Relaxed structures: P63/mmc Pm(0001) on I41/amd YVO4(100)

4 cells of Pm(0001) on 1 of YVO4(100), with [1-100] along [001]; the film is strained by −0.9% and −3.0% in the plane and +2.7% along its normal. The learned potential PET-MAD placed the film on the substrate, for up to three pairs of terminations. DFT then relaxed up to 6 Å on each side of the interface, with the rest of the substrate held and the rest of the film rigid, and the same atoms of each slab alone.

The interface (O48Pm16V12Y12), relaxed in r2SCAN+rVV10:
88
Lattice="6.2837 0 0 0 7.1039 0 0 0 44.8" pbc="T T F"
O 5.881 0.001 6.894
O 5.119 3.547 6.893
O 3.581 1.297 8.028
O 1.136 2.249 8.027
O 1.136 4.851 8.022
O 3.584 5.801 8.025
V 6.276 3.55 8.079
V 4.726 7.101 8.082
Y 3.182 3.549 8.219
Y 1.534 7.101 8.218
O 5.217 3.552 9.457
O 5.785 7.098 9.459
O 2.678 3.553 10.395
O 2.038 7.1 10.396
V 3.14 0 11.707
O 4.229 1.308 11.71
O 0.488 2.243 11.71
V 1.575 3.552 11.706
Y 4.727 3.552 11.681
O 0.484 4.859 11.711
O 4.228 5.795 11.715
Y 6.272 7.103 11.683
O 2.048 0 13.012
O 2.665 3.552 13.012
O 5.807 0 13.937
O 5.189 3.552 13.937
Y 1.571 0 15.25
V 4.713 0 15.25
O 3.619 1.313 15.25
O 1.094 2.239 15.25
V 0 3.552 15.25
Y 3.142 3.552 15.25
O 1.094 4.865 15.25
O 3.619 5.79 15.25
O 5.807 0 16.564
O 5.189 3.552 16.564
O 2.048 0 17.489
O 2.665 3.552 17.489
Y 0 0 18.802
V 3.142 0 18.802
O 4.236 1.313 18.802
O 0.477 2.239 18.802
V 1.571 3.552 18.802
Y 4.713 3.552 18.802
O 0.477 4.865 18.802
O 4.236 5.79 18.802
O 2.048 0 20.116
O 2.665 3.552 20.116
O 5.807 0 21.041
O 5.189 3.552 21.041
V 4.704 0.002 22.346
O 1.133 2.235 22.314
V 0.057 3.552 22.296
Y 3.177 3.552 22.312
O 1.132 4.872 22.324
Y 1.577 0.002 22.362
O 3.61 1.309 22.37
O 3.615 5.795 22.386
O 5.742 0.013 23.711
O 5.307 3.545 23.655
O 2.759 3.535 24.543
O 1.92 0.017 24.686
Y 4.681 3.552 25.74
V 1.561 3.559 25.82
Y 6.244 0.011 25.902
V 3.08 0.001 25.972
O 0.451 4.872 26.132
O 4.22 1.357 26.183
O 0.426 2.259 26.18
O 4.226 5.751 26.174
O 2.656 3.557 27.297
O 2.086 0.001 27.504
Pm 3.666 5.355 28.547
Pm 3.657 1.73 28.562
Pm 0.58 3.454 28.639
Pm 0.615 7.037 29.354
Pm 1.87 1.824 31.816
Pm 5.014 3.569 31.816
Pm 1.888 5.232 31.794
Pm 4.83 0.019 31.855
Pm 0.813 0.016 34.78
Pm 3.955 1.792 34.78
Pm 0.813 3.568 34.78
Pm 3.955 5.344 34.78
Pm 2.926 0.009 37.767
Pm 6.068 1.785 37.767
Pm 2.926 3.561 37.767
Pm 6.068 5.337 37.767

The strained slab of P63/mmc Pm(0001) alone (Pm16), relaxed in r2SCAN+rVV10:
16
Lattice="6.2837 0 0 0 7.1039 0 0 0 22.4" pbc="T T F"
Pm 3.97 2.734 6.943
Pm 0.819 0.959 6.962
Pm 0.845 4.521 6.952
Pm 3.974 6.293 6.96
Pm 4.929 0.966 9.796
Pm 1.788 2.741 9.792
Pm 4.923 4.511 9.787
Pm 1.783 6.29 9.79
Pm 0.679 1.006 12.857
Pm 3.821 2.782 12.857
Pm 0.679 4.558 12.857
Pm 3.821 6.334 12.857
Pm 2.792 0.998 15.843
Pm 5.934 2.774 15.843
Pm 2.792 4.55 15.843
Pm 5.934 6.326 15.843
